Relaxed surfaces of Sc2GeO5 (C2/c)

Miller indices refer to the conventional cell with roughly a = 10.9 Å, b = 10.5 Å, c = 10.7 Å, beta = 93.5°. A slab's termination, or an adsorbate's site, needn't be the most stable one. Unless it was free, the lattice is the bulk crystal's, which may come from another functional.

A (111) slab (12 Ge, 60 O and 24 Sc atoms), relaxed in r2SCAN:
96
Lattice="7.5708 0 0 0.7683 13.3159 0 0 0 26.7693" pbc="T T F"
O 2.465 1.378 7.345
O 7.908 10.43 7.812
O 5.642 0.208 7.989
O 3.653 9.051 8.032
Ge 1.631 2.535 8.346
Ge 6.884 11.786 8.272
O 5.185 11.392 8.406
O 7.45 2.281 8.539
O 1.287 4.311 8.451
O 2.742 6.776 8.532
Sc 1.59 8.989 8.572
Sc 3.606 0.248 8.707
O 5.606 6.22 8.692
Ge 4.321 7.491 8.664
Sc 6.758 4.229 9.003
O 2.593 2.057 9.733
Sc 6.532 1.014 9.835
Sc 4.236 10.296 9.753
O 7.702 12.288 9.755
Sc 1.789 5.76 9.924
O 0.626 7.777 9.893
O 4.968 8.332 10.115
O 3.392 12.338 10.096
O 2.24 9.901 10.251
O 5.823 3.136 10.415
O 4.665 0.702 10.529
O 7.476 5.206 10.588
Sc 6.439 7.061 10.649
O 3.007 4.477 11.039
Sc 1.612 11.866 10.966
Sc 3.886 2.584 11.126
O 0.256 0.624 11.454
O 5.208 10.837 11.469
O 2.593 6.963 11.577
Sc 1.458 8.644 11.773
O 5.277 5.815 11.917
Sc 4.494 12.8 11.884
O 7.987 10.488 12.067
Sc 6.567 4.162 12.184
Ge 3.57 5.67 12.231
O 7.275 7.732 12.448
O 2.842 1.3 12.455
Ge 6.414 10.805 12.742
O 2.735 12.003 12.737
Ge 1.111 1.394 12.774
O 0.605 3.085 12.91
O 4.887 3.171 12.938
O 6.117 12.481 13.284
O 2.551 9.258 13.485
O 3.012 5.252 13.832
O 7.294 5.338 13.859
Ge 6.788 7.03 13.995
O 5.933 9.736 14.032
Ge 2.254 10.934 14.028
O 0.624 0.691 14.321
O 5.058 7.123 14.314
Ge 4.329 2.753 14.539
Sc 1.332 4.262 14.586
O 0.68 11.251 14.702
O 2.623 2.608 14.852
Sc 4.174 8.94 14.885
Sc 7.21 13.095 14.996
O 5.306 1.46 15.192
O 7.644 7.799 15.315
O 3.46 10.902 15.3
Sc 4.013 5.839 15.643
O 4.892 3.946 15.73
Sc 7.055 9.873 15.803
Sc 1.46 1.362 16.12
O 0.424 3.217 16.181
O 3.235 7.721 16.241
O 2.076 5.287 16.354
O 6.428 11.838 16.518
O 2.931 0.091 16.655
O 5.276 9.401 16.673
Sc 6.11 2.663 16.846
O 7.273 0.647 16.877
Sc 1.368 7.409 16.934
O 5.306 6.366 17.036
O 0.966 9.451 17.014
Sc 4.432 11.443 17.016
Sc 1.142 4.194 17.767
Ge 3.578 0.933 18.105
O 2.293 2.204 18.077
Sc 4.294 8.176 18.062
O 5.157 1.647 18.238
O 0.449 6.142 18.23
Sc 7.078 12.75 18.198
O 6.613 4.113 18.318
Ge 6.269 5.888 18.424
O 3.482 10.348 18.363
Ge 1.783 9.953 18.497
O 5.015 12.688 18.737
O 2.258 8.215 18.78
O 0.76 11.309 18.957
O 5.435 7.046 19.424

A (021) slab (18 Ge, 90 O and 36 Sc atoms), relaxed in r2SCAN:
144
Lattice="10.9181 0 0 -4.8124 11.8584 0 0 0 28.826" pbc="T T F"
O 2.477 4.868 7.457
O 6.372 4.863 7.528
O -1.387 4.931 7.6
Sc 4.339 4.678 7.982
Sc 0.619 4.867 8.139
Ge 7.935 4.889 8.308
O 4.245 10.138 8.335
O 0.203 0.824 8.385
O 4.065 0.834 8.365
O 7.847 0.97 8.426
Sc 6.281 10.683 8.464
O 6.293 8.548 8.561
Sc -0.725 10.815 8.571
O 2.43 8.052 8.737
Ge 2.921 11.169 8.742
O -0.638 8.539 8.752
O -2.69 10.335 8.905
O 1.306 10.592 8.979
Sc 4.38 8.091 9.178
Sc -2.759 8.185 9.254
Ge 0.876 7.971 9.486
O 0.712 3.508 9.613
O 4.118 3.527 9.632
O 7.888 3.63 9.578
O 4.521 6.073 9.557
O 7.96 6.181 9.615
O 0.637 6.199 9.722
Ge 0.465 1.755 9.821
Sc 4.003 1.532 10.16
Sc 7.908 1.794 10.269
O 6.124 10.916 10.508
O 1.931 1.114 10.605
O -0.795 11.238 10.601
O 3.224 11.292 10.668
Ge 4.333 4.831 10.821
O 9.945 1.672 10.882
O 5.997 1.225 11.037
Sc -2.747 10.953 11
O 4.472 8.741 11.126
O -2.856 8.773 11.15
O 0.957 8.78 11.08
Sc 1.087 10.962 11.152
Sc 7.857 4.842 11.283
Sc 0.832 4.891 11.32
Ge 4.665 10.497 11.319
O 5.807 4.473 11.672
O 2.907 5.136 11.78
O -1.106 4.696 11.923
O 7.881 2.85 12.152
O 3.907 2.41 12.264
O 0.985 3.068 12.393
Sc 5.944 2.563 12.74
Sc -1.079 2.686 12.705
Ge -2.677 8.76 12.898
Sc 0.802 8.311 13.04
O 4.714 10.55 13.037
O 0.827 6.167 13.09
O -2.499 10.524 13.053
O 0.917 10.525 13.107
Ge 2.466 2.633 13.204
O 7.747 5.763 13.223
Sc 4.706 8.353 13.218
O -1.242 7.851 13.278
O 4.809 6.307 13.532
O 2.743 8.001 13.607
O 6.739 8.352 13.667
Sc -1.123 5.756 13.788
Sc 2.762 5.829 13.816
Ge 6.29 5.613 14.191
O 2.25 1.284 14.308
O 6.159 1.261 14.339
O 9.552 1.294 14.33
O -0.957 3.87 14.518
O 2.66 3.86 14.496
O 6.052 3.894 14.487
Ge 1.109 11.4 14.635
Sc 4.637 11.184 15.01
Sc -2.396 11.257 15.038
O 0.66 8.661 15.159
O 4.656 9.012 15.219
O 2.591 10.706 15.294
O -2.277 9.161 15.548
Ge 9.745 2.521 15.622
Sc 2.693 8.66 15.608
O -0.348 11.25 15.603
O 6.482 6.487 15.719
O -4.346 10.846 15.736
O -1.02 6.488 15.773
O 2.685 6.463 15.789
Sc 6.597 8.702 15.786
Ge -0.842 8.252 15.928
Sc 2.372 2.469 16.121
Sc 6.268 2.592 16.086
O 0.308 2.086 16.433
O 8.304 2.744 16.562
O 4.33 2.304 16.673
O 2.399 0.459 16.903
O 9.304 0.018 17.046
O 6.405 0.681 17.154
Sc 0.461 0.263 17.506
Sc 4.355 0.313 17.543
Ge 2.734 6.515 17.507
Sc 6.313 6.051 17.674
O -0.663 8.239 17.676
O 6.442 8.233 17.746
O 2.927 8.272 17.7
O 6.215 3.93 17.789
Sc -0.772 6.06 17.826
O 2.266 3.483 17.944
Ge 7.878 0.323 18.005
O -0.638 4.041 18.221
O 4.175 5.721 18.158
O 8.194 5.775 18.225
O 1.275 6.096 18.318
Sc 4.303 3.361 18.557
Sc 8.209 3.623 18.666
Ge 0.829 3.4 19.005
O -4.156 10.814 19.104
O 4.323 1.524 19.248
O 0.581 1.647 19.213
O 8.093 1.627 19.194
O -0.561 10.832 19.211
Ge 6.524 9.042 19.34
O 2.878 10.939 19.269
Sc -0.76 8.828 19.572
Sc 3.019 8.922 19.648
O 6.093 6.421 19.847
O -0.829 6.678 19.921
Ge 4.478 5.844 20.084
O -2.881 8.474 20.074
O 4.969 8.961 20.089
Sc 8.124 6.198 20.255
O 1.106 8.465 20.265
O 4.364 4.185 20.4
O 1.09 4.331 20.441
Sc 1.118 6.33 20.362
Ge 4.277 0.266 20.518
O 8.146 4.32 20.461
O 3.155 6.875 20.491
Sc 0.674 0.287 20.687
Sc 7.872 0.477 20.844
O 2.68 0.223 21.226
O 5.839 0.291 21.298
O 9.735 0.286 21.369

A (310) slab (18 Ge, 90 O and 36 Sc atoms), relaxed in r2SCAN:
144
Lattice="10.6548 0 0 -0.3313 16.6532 0 0 0 24.6068" pbc="T T F"
O 3.549 5.899 7.605
O 0.341 0.287 7.655
O 7.576 11.51 7.781
O 4.024 0.637 7.94
O 0.153 11.921 7.897
O 7.213 5.686 8.096
O 10.259 6.549 8.113
O 7.107 0.567 8.345
Sc 9.179 10.602 8.272
O 3.778 11.81 8.258
Sc 1.945 16.299 8.325
O 0.768 3.955 8.371
Sc 5.348 4.824 8.386
O 0.394 9.354 8.434
Ge 2.239 4.93 8.476
Sc 9.076 5.033 8.542
Sc 1.701 10.878 8.519
O 3.291 14.743 8.506
O 5.57 8.653 8.639
Sc 5.184 16.093 8.582
O 8.803 14.309 8.744
Ge 9.755 15.784 8.701
O 8.86 2.953 8.793
O 3.18 9.423 8.834
Ge 4.762 10.224 8.829
O 3.505 3.798 8.924
O 5.737 14.032 8.855
O 8.596 8.645 9.042
Sc 0.143 2.034 9.149
O 5.955 2.994 9.057
Sc 3.715 7.431 9.138
Ge 10.253 7.945 9.13
Ge 4.122 13.357 9.156
O 0.622 14.998 9.245
Ge 7.422 1.999 9.284
Sc 7.306 12.711 9.251
Sc 7.063 7.325 9.45
Sc 4.007 1.98 9.465
Sc -0.137 13.135 9.499
O 2.019 6.271 9.589
O 9.495 0.393 9.736
O 2.035 1.129 9.687
O 5.256 6.182 9.813
O 5.718 11.184 9.891
O 9.061 11.714 9.946
O 1.506 12.016 10.177
O 5.141 0.423 10.332
O 8.613 5.985 10.291
O 0.128 7.834 10.812
O 3.965 13.232 10.907
O 7.594 1.785 11.047
O 0.067 2.171 11.21
O 3.586 7.686 11.192
O 3.472 2.413 11.519
O 7.079 12.659 11.526
Sc 1.733 6.549 11.585
O 6.676 7.592 11.57
O 10.209 13.442 11.608
Sc 9.241 0.641 11.736
Sc 1.848 1.072 11.825
Sc 5.178 11.688 11.813
Ge 9.217 5.812 11.924
Sc 5.028 6.321 11.886
Ge 1.698 11.703 11.909
O 0.235 5.188 12.016
O 3.167 10.743 11.961
Sc 8.937 11.766 11.996
Ge 5.018 0.238 12.064
O 3.191 5.228 12.15
O 0.138 16.282 12.061
O 5.641 4.304 12.27
O 8.42 9.801 12.283
O 0.246 10.81 12.324
O 3.026 16.307 12.337
Ge 3.98 3.72 12.542
O 8.529 4.33 12.546
O 5.475 15.383 12.457
Sc 10.384 8.846 12.611
O 5.499 9.868 12.645
O 8.432 15.424 12.591
Ge 6.969 8.908 12.698
Sc 3.638 14.29 12.721
Ge 10.104 14.799 12.683
Sc 7.15 2.886 12.782
Sc 3.489 8.923 12.794
Sc 10.412 3.317 12.871
O 9.113 7.169 12.999
O 1.991 13.019 13.037
Sc 6.933 14.062 13.022
O 5.526 1.545 13.088
O 1.588 7.952 13.081
O 8.931 1.787 13.397
O 5.081 12.925 13.415
O 1.404 2.173 13.56
O 4.702 7.379 13.7
O 8.539 12.777 13.795
O 3.857 3.535 14.275
O 0.054 14.626 14.316
O 7.16 8.595 14.43
O 10.26 8.897 14.661
O 2.949 9.427 14.716
O 3.411 14.43 14.793
O 6.963 2.829 14.92
O 10.158 3.565 14.871
O 6.647 14.34 15.017
Sc 4.991 1.978 15.142
Sc 8.804 7.476 15.108
Sc 1.603 13.287 15.157
Ge 1.577 1.959 15.323
O 8.044 5.613 15.362
Sc 1.361 7.901 15.356
O 3.044 0.964 15.549
Sc 8.855 1.924 15.458
Ge 4.545 7.254 15.45
Ge 9.069 12.666 15.476
Sc 4.952 13.18 15.469
O 0.07 11.966 15.564
O 5.493 0.16 15.683
O 0.139 1.005 15.814
O 2.929 6.579 15.752
Ge 3.905 10.387 15.778
O 5.487 11.188 15.773
Ge 9.566 4.827 15.906
O 10.518 6.302 15.862
Sc 3.483 4.518 16.025
O 3.097 11.958 15.968
O 5.376 5.869 16.101
Sc 6.966 9.733 16.088
Sc 10.245 15.578 16.065
Ge 6.428 15.681 16.131
O 8.231 0.003 16.236
O 8.273 11.257 16.173
Sc 3.319 15.788 16.221
O 1.892 3.391 16.261
Sc 6.722 4.313 16.282
O 4.889 8.801 16.348
Sc 10.142 10.009 16.335
O 9.062 14.062 16.494
O 1.453 14.925 16.511
O 4.974 3.321 16.667
O 8.514 8.69 16.71
O 1.091 9.101 16.826
O 8.657 3.671 16.952
O 5.118 14.713 17.001

A (010) slab (12 Ge, 60 O and 24 Sc atoms), relaxed in r2SCAN:
96
Lattice="10.6548 0 0 -0.6627 10.898 0 0 0 24.4613" pbc="T T F"
O 6.164 1.787 7.428
O 9.156 9.111 7.428
O 9.301 1.997 7.5
O 9.2 5.258 7.539
O 6.12 5.64 7.539
O 6.019 8.901 7.5
Ge 7.66 5.449 8.332
Sc 0.248 5.295 8.489
Sc 4.417 5.603 8.489
Sc 4.666 1.667 8.553
Ge -0.064 1.949 8.588
Sc 7.626 1.931 8.608
Ge 4.729 8.949 8.588
Sc 7.693 8.967 8.608
Sc -0.001 9.231 8.553
O 1.008 3.316 8.655
O 3.657 7.582 8.655
O 0.483 0.363 9.019
O 4.33 3.659 9.049
O 0.335 7.239 9.049
O 4.182 10.535 9.019
O 7.431 3.969 9.342
O 7.888 6.929 9.342
O 2.332 5.449 9.397
O 7.991 0 9.724
O 2.88 1.502 9.806
O 1.784 9.396 9.806
O 5.998 1.825 10.128
O 9.321 9.073 10.128
Sc 2.551 3.543 10.206
Sc 2.114 7.355 10.206
O 9.679 2.185 10.259
O 9.902 5.093 10.26
O 5.418 5.805 10.26
O 5.641 8.713 10.259
Sc 5.852 3.766 10.623
Sc 9.467 7.132 10.623
Ge 2.664 0 10.683
Sc 9.838 0.047 10.783
Sc 5.481 10.851 10.783
Ge 10.054 3.643 11.197
Ge 5.266 7.255 11.197
O 1.222 0.114 11.716
O 3.938 3.681 11.731
O 0.727 7.217 11.731
O 3.442 10.784 11.716
O 1.074 3.584 11.763
O 3.591 7.314 11.763
O 6.55 0.114 12.745
O 6.401 3.584 12.699
O 9.265 3.681 12.73
O 6.054 7.217 12.73
O 8.919 7.314 12.699
O 8.77 10.784 12.745
Ge 4.726 3.643 13.264
Ge -0.061 7.255 13.264
Sc 4.511 0.047 13.679
Sc 0.154 10.851 13.679
Ge 7.991 0 13.779
Sc 0.525 3.766 13.838
Sc 4.14 7.132 13.838
O 4.351 2.185 14.202
O 4.574 5.093 14.201
O 0.09 5.805 14.201
O 0.313 8.713 14.202
O 0.671 1.825 14.333
Sc 7.879 3.543 14.255
Sc 7.441 7.355 14.255
O 3.994 9.073 14.333
O 2.664 0 14.737
O 8.208 1.502 14.655
O 7.112 9.396 14.655
O 2.104 3.969 15.119
O 7.66 5.449 15.065
O 2.561 6.929 15.119
O 5.81 0.363 15.442
O 9.657 3.659 15.412
O 5.663 7.239 15.412
O 9.509 10.535 15.442
O 6.335 3.316 15.806
O 8.984 7.582 15.806
Sc 9.993 1.667 15.908
Sc 2.299 1.931 15.853
Ge 5.263 1.949 15.873
Ge 10.056 8.949 15.873
Sc 2.366 8.967 15.853
Sc 5.326 9.231 15.908
Sc 5.575 5.295 15.972
Sc 9.744 5.603 15.972
Ge 2.332 5.449 16.129
O 3.872 5.258 16.922
O 0.793 5.64 16.922
O 0.836 1.787 17.033
O 3.973 1.997 16.962
O 0.692 8.901 16.962
O 3.828 9.111 17.033

A (001) slab (6 Ge, 30 O and 12 Sc atoms), relaxed in r2SCAN:
48
Lattice="7.5708 0 0 -0.302 7.5647 0 0 0 24.5994" pbc="T T F"
O 5.106 5.102 7.164
O 2.76 0.407 7.709
Sc 3.425 6.146 7.731
Sc 0.985 1.256 7.921
O 7.433 3.103 7.854
Ge 5.836 3.836 8.067
O 2.18 4.897 8.331
O 7.12 7.362 8.373
O 4.76 2.585 8.493
O 4.463 7.023 9.286
Sc 3.684 1.272 9.463
Sc 1.006 3.984 9.526
O 1.688 2.016 9.628
O 6.405 4.852 9.639
Ge 6.142 6.671 9.611
O 4.52 2.225 11.15
O 1.874 4.87 11.136
O 6.712 7.332 11.135
O 2.693 0.108 11.163
Sc 0.928 1.222 11.544
O -0.018 3.028 11.461
Sc 5.728 3.877 11.678
O 4.588 5.671 11.765
Ge 2.894 6.137 11.823
Ge 3.909 1.876 12.776
O 2.215 2.342 12.835
Sc 1.074 4.136 12.921
O 6.82 4.985 13.138
Sc 5.875 6.791 13.055
O 4.411 0.34 13.437
O 2.282 5.787 13.45
O 0.09 0.68 13.465
O 4.929 3.143 13.463
Ge 0.66 1.342 14.989
O 0.398 3.16 14.961
O 5.115 5.997 14.971
Sc 5.797 4.028 15.073
Sc 3.118 6.741 15.136
O 2.34 0.989 15.314
O 2.043 5.428 16.107
O 7.253 0.651 16.226
O 4.622 3.116 16.269
Ge 0.966 4.177 16.533
O 6.94 4.91 16.745
Sc 5.817 6.757 16.679
O 4.344 0.041 16.89
Sc 3.378 1.866 16.868
O 1.696 2.911 17.436

A (110) slab (12 Ge, 60 O and 24 Sc atoms), relaxed in r2SCAN:
96
Lattice="7.5708 0 0 0.4663 10.6446 0 0 0 29.7196" pbc="T T F"
O 2.748 4.182 7.644
O 0.753 9.157 7.596
O 3.166 0.396 7.672
O 7.833 6.135 7.867
O 2.831 7.271 8.137
Ge 1.116 7.604 8.328
Sc 1.065 0.106 8.387
Sc 3.393 2.415 8.484
Sc 0.936 4.404 8.496
Sc 3.682 5.654 8.749
O 1.487 2.229 9.009
Ge 4.261 10.183 9.114
O 4.566 3.747 9.432
O 2.687 9.668 9.65
O 5.47 9.155 9.844
O 4.332 1.068 9.866
O 2.043 5.318 9.941
O 7.498 0.345 10.069
O 7.252 3.832 10.121
O 5.329 6.123 10.052
O 0.657 7.86 10.075
Ge 5.679 4.451 10.579
Sc 0.716 2.127 10.988
Sc 6.404 7.601 11.014
Sc 5.722 0.232 11.084
Sc 1.433 9.432 11.219
Ge 1.47 5.282 11.588
O 1.798 0.691 11.947
O 7.476 5.931 11.984
O 6.522 1.844 12.105
O 1.775 3.596 12.082
O 7.175 9.3 12.068
O 5.188 4.322 12.251
O 2.681 5.987 12.633
O 2.677 8.906 12.822
O 4.965 10.551 12.772
O 5.56 7.421 13.021
Ge 3.267 10.562 13.148
Sc 3.405 4.085 13.372
Sc 6.286 5.497 13.686
Ge 6.058 2.078 13.789
Sc 3.629 7.337 13.825
Sc 6.266 9.274 13.888
O 4.353 2.374 14.119
O 6.891 3.493 14.422
O 6.571 0.593 14.592
O 4.454 5.491 14.584
O 2.295 0.493 14.714
O 4.535 8.878 15.006
O 2.375 3.88 15.136
O 7.829 8.777 15.128
O 7.508 5.878 15.298
O 2.476 6.997 15.601
Sc 0.563 0.097 15.832
Sc 3.2 2.034 15.895
Ge 0.771 7.293 15.93
Sc 0.543 3.874 16.034
Sc 3.424 5.286 16.348
Ge 4.029 9.454 16.571
O 1.269 1.95 16.699
O 4.152 0.465 16.898
O 2.331 9.465 16.948
O 4.148 3.384 17.086
O 1.641 5.049 17.469
O 5.054 5.775 17.637
O 7.878 7.527 17.615
O 7.225 0.071 17.652
O 6.924 3.44 17.736
O 5.031 8.68 17.773
Ge 5.359 4.089 18.131
Sc 5.862 10.584 18.501
Sc 1.108 9.139 18.636
Sc 0.425 1.77 18.706
Sc 6.113 7.244 18.732
Ge 1.15 4.92 19.14
O 6.172 1.511 19.645
O 7.148 5.539 19.599
O 1.5 3.248 19.668
O 6.902 9.025 19.651
O 4.786 4.053 19.779
O 1.359 0.216 19.876
O 2.497 8.303 19.853
O 4.609 10.348 20.07
O 2.264 5.624 20.288
Ge 3.034 9.833 20.606
O 5.342 7.142 20.711
Sc 3.147 3.717 20.971
Sc 5.893 4.967 21.223
Sc 3.436 6.956 21.236
Sc 5.764 9.264 21.333
Ge 5.713 1.767 21.391
O 3.998 2.1 21.583
O 6.567 3.236 21.852
O 3.663 8.975 22.048
O 6.076 0.214 22.124
O 4.081 5.189 22.075

A (133) slab (30 Ge, 150 O and 60 Sc atoms), relaxed in r2SCAN with the first 116 atoms held:
240
Lattice="14.9528 0 0 2.972 16.938 0 0 0 29.3394" pbc="T T F"
O 13.491 6.719 11.752
O 1.111 2.904 11.931
Sc 3.136 3.167 11.924
O 3.187 5.293 11.857
Ge 15.003 10.558 11.981
O 5.284 3.358 12.068
Ge 8.273 8.627 12.218
Sc 17.368 16.284 12.21
O 7.984 1.222 12.27
Ge 6.199 4.822 12.311
O 6.488 12.227 12.26
Sc 15.029 14.104 12.32
O 17.156 14.25 12.262
O 15.24 16.138 12.267
Ge 14.422 2.892 12.548
O 9.188 10.091 12.462
Sc 11.336 10.283 12.605
O 13.361 10.545 12.599
O 11.285 8.156 12.673
O 15.933 6.73 12.777
O 13.863 1.274 12.871
Sc 8.572 12.062 12.932
O 8.982 14.064 12.947
O 7.827 4.541 12.984
Ge 2.715 6.516 13.032
O 3.521 8.08 12.954
O 11.693 3.074 13.114
Sc 11.765 0.959 13.177
O 5.473 6.098 13.248
O 6.301 16.038 13.162
Sc 5.598 8.201 13.264
O 3.357 12.07 13.373
O 13.202 14.046 13.419
Sc 11.099 14.061 13.389
Sc 2.9 10.028 13.546
O 15.751 10.043 13.516
O 10.642 12.019 13.561
O 5.554 1.053 13.687
Sc 8.401 15.887 13.67
O 14.287 4.077 13.821
Sc 14.215 6.192 13.757
O 7.699 8.051 13.773
Ge 8.313 0.634 13.902
O 3.201 2.609 13.951
O 5.018 10.025 13.988
Sc 5.428 12.027 14.003
O 10.478 16.009 13.98
O 12.118 5.876 14.064
O 10.047 0.421 14.157
O 15.591 13.544 14.336
Sc 2.663 13.806 14.329
O 17.667 15.933 14.262
Ge 11.559 4.259 14.386
O 4.812 13.998 14.473
Ge 4.828 2.329 14.623
Sc 13.924 9.985 14.614
O 3.044 5.929 14.665
Sc 11.585 7.805 14.725
O 13.712 7.951 14.667
O 11.796 9.839 14.672
O 7.512 11.862 14.675
Ge 5.727 15.462 14.716
O 5.744 3.793 14.866
Sc 7.892 3.984 15.01
O 9.917 4.246 15.004
Ge 13.949 13.531 14.953
O 7.841 1.858 15.078
O 12.489 0.432 15.182
Sc 5.128 5.764 15.337
O 13.391 11.914 15.276
Ge 14.223 0.218 15.437
O 15.03 1.781 15.359
O 5.537 7.765 15.352
O 7.354 15.181 15.389
O 11.221 13.714 15.519
O 2.857 9.74 15.567
Sc 11.293 11.598 15.582
Sc 2.154 1.903 15.669
O 5.001 16.737 15.653
O 14.866 5.771 15.778
O 9.758 7.747 15.823
Sc 7.655 7.763 15.794
O 12.306 3.744 15.921
Sc 14.409 3.729 15.951
O 7.198 5.72 15.966
Sc 4.957 9.589 16.075
O 5.082 11.693 16.091
O 4.255 1.752 16.178
O 13.815 14.716 16.226
Sc 13.743 16.832 16.162
Ge 7.841 11.274 16.307
O 1.574 3.727 16.393
Sc 1.984 5.728 16.408
O 7.034 9.711 16.385
O 2.729 13.249 16.356
O 11.645 16.516 16.468
O 9.575 11.06 16.562
O 12.147 7.245 16.741
Sc 14.172 7.508 16.734
O 14.223 9.634 16.667
Ge 11.087 14.899 16.791
O 1.367 7.699 16.878
Sc 10.479 3.687 17.019
Ge 4.356 12.968 17.028
Sc 8.14 1.507 17.13
O 10.268 1.653 17.072
O 8.352 3.541 17.077
O 4.068 5.563 17.08
Ge 2.283 9.163 17.121
O 17.524 16.568 17.07
O 5.272 14.432 17.271
Ge 10.505 7.233 17.358
Sc 7.42 14.624 17.415
O 9.445 14.886 17.409
O 7.369 12.497 17.482
O 12.017 11.071 17.587
O 7.047 4.168 8.04
O 5.078 1.968 8.107
O 8.473 2.012 8.233
Ge 6.728 2.494 8.431
Sc 9.45 3.84 8.528
O 7.325 7.832 8.697
O 11.32 3.576 8.868
O 4.598 5.985 8.875
Sc 6.53 5.955 8.875
Sc 3.306 1.781 9.044
O 0.827 1.863 9.07
O 9.003 5.713 9.177
O 10.739 14.436 9.249
O 5.38 16.773 9.159
Sc 9.376 7.65 9.288
O 4.605 9.224 9.389
Sc 6.61 9.528 9.533
O 8.844 9.753 9.47
O 6.598 11.513 9.509
O 12.665 16.633 9.725
Ge 0.748 0.25 9.76
O 2.727 3.584 9.829
Sc 2.985 5.638 9.784
O 15.779 5.603 9.769
O 11.322 7.627 9.846
Sc 15.518 3.64 10.013
O 16.961 16.649 10.002
O 6.878 1.941 10.107
Ge 12.148 14.974 10.13
O 2.387 7.613 10.329
Ge 9.711 10.978 10.265
Sc 14.699 16.586 10.327
Sc 8.886 1.46 10.417
Ge 3.294 9.039 10.399
O 7.006 14.346 10.46
O 13.884 14.579 10.508
O 9.368 3.41 10.558
O 11.339 10.823 10.637
Ge 6.149 12.787 10.584
O 4.419 13.074 10.551
Sc 11.557 3.452 10.788
O 6.795 5.488 10.816
O 15.188 9.278 10.818
O 8.999 12.419 10.849
Sc 9.242 14.514 10.776
Sc 15.241 7.278 10.859
O 3.821 1.388 10.952
O 13.696 3.448 11.013
O 11.16 1.358 11.129
Sc 6.306 16.22 11.111
Sc 8.898 5.242 11.257
O 8.973 7.376 11.279
Ge 11.753 6.986 11.404
O 2.905 10.356 11.414
O 4.218 16.728 11.421
O 10.961 5.394 11.518
Sc 2.821 12.497 11.451
O 8.457 16.294 11.507
O 6.653 8.963 11.552
O 15.62 12.159 11.556
O 11.208 14.9 11.621
Sc 5.877 1.364 11.664
O 14.3 2.89 17.719
Sc 4.679 16.426 17.676
O 2.098 1.496 17.832
O 9.888 5.631 17.783
O 3.903 8.827 17.787
O 14.547 12.397 17.822
O 6.337 1.063 17.918
Sc 7.735 5.293 17.888
O 7.65 7.435 17.925
Ge 13.756 10.804 17.936
O 16.535 10.415 18.061
Sc 16.611 12.549 18.082
Sc 4.249 1.57 18.228
O 14.348 16.433 18.21
O 11.812 14.343 18.326
O 6.734 16.402 18.387
O 1.556 5.371 18.491
O 10.32 8.513 18.521
Sc 10.267 10.512 18.481
O 3.761 12.303 18.524
Sc 1.314 3.277 18.564
Sc 13.952 14.338 18.551
O 14.169 6.967 18.703
O 11.624 3.212 18.832
O 6.136 4.716 18.789
Ge 4.406 5.003 18.755
O 16.14 14.38 18.781
O 3.549 3.444 18.88
Ge 7.261 8.752 18.94
Sc 16.622 16.33 18.922
Sc 10.81 1.204 19.013
O 8.168 10.177 19.01
Ge 15.797 6.812 19.075
Ge 13.361 2.817 19.21
O 3.677 15.849 19.232
O 8.547 1.142 19.337
Sc 9.99 14.15 19.327
O 14.186 10.163 19.494
O 7.828 14.207 19.51
Ge 6.835 0.603 19.58
O 12.844 1.157 19.615
Sc 7.57 12.153 19.555
O 9.729 12.188 19.57
O 3.957 6.278 19.83
Sc 3.946 8.263 19.806
O 1.711 8.038 19.869
O 5.95 8.567 19.95
O 14.769 3.354 20.09
Sc 16.132 10.141 20.051
O 5.175 1.017 20.18
O 16.505 12.078 20.163
O 9.728 15.927 20.27
Sc 7.25 16.01 20.295
Sc 4.026 11.835 20.465
O 5.958 11.806 20.465
O 14.188 14.215 20.472
O 3.231 9.958 20.642
Sc 16.058 13.951 20.811
Ge 3.828 15.297 20.908
O 17.035 15.779 21.106
O 5.477 15.823 21.232
O 3.509 13.623 21.299
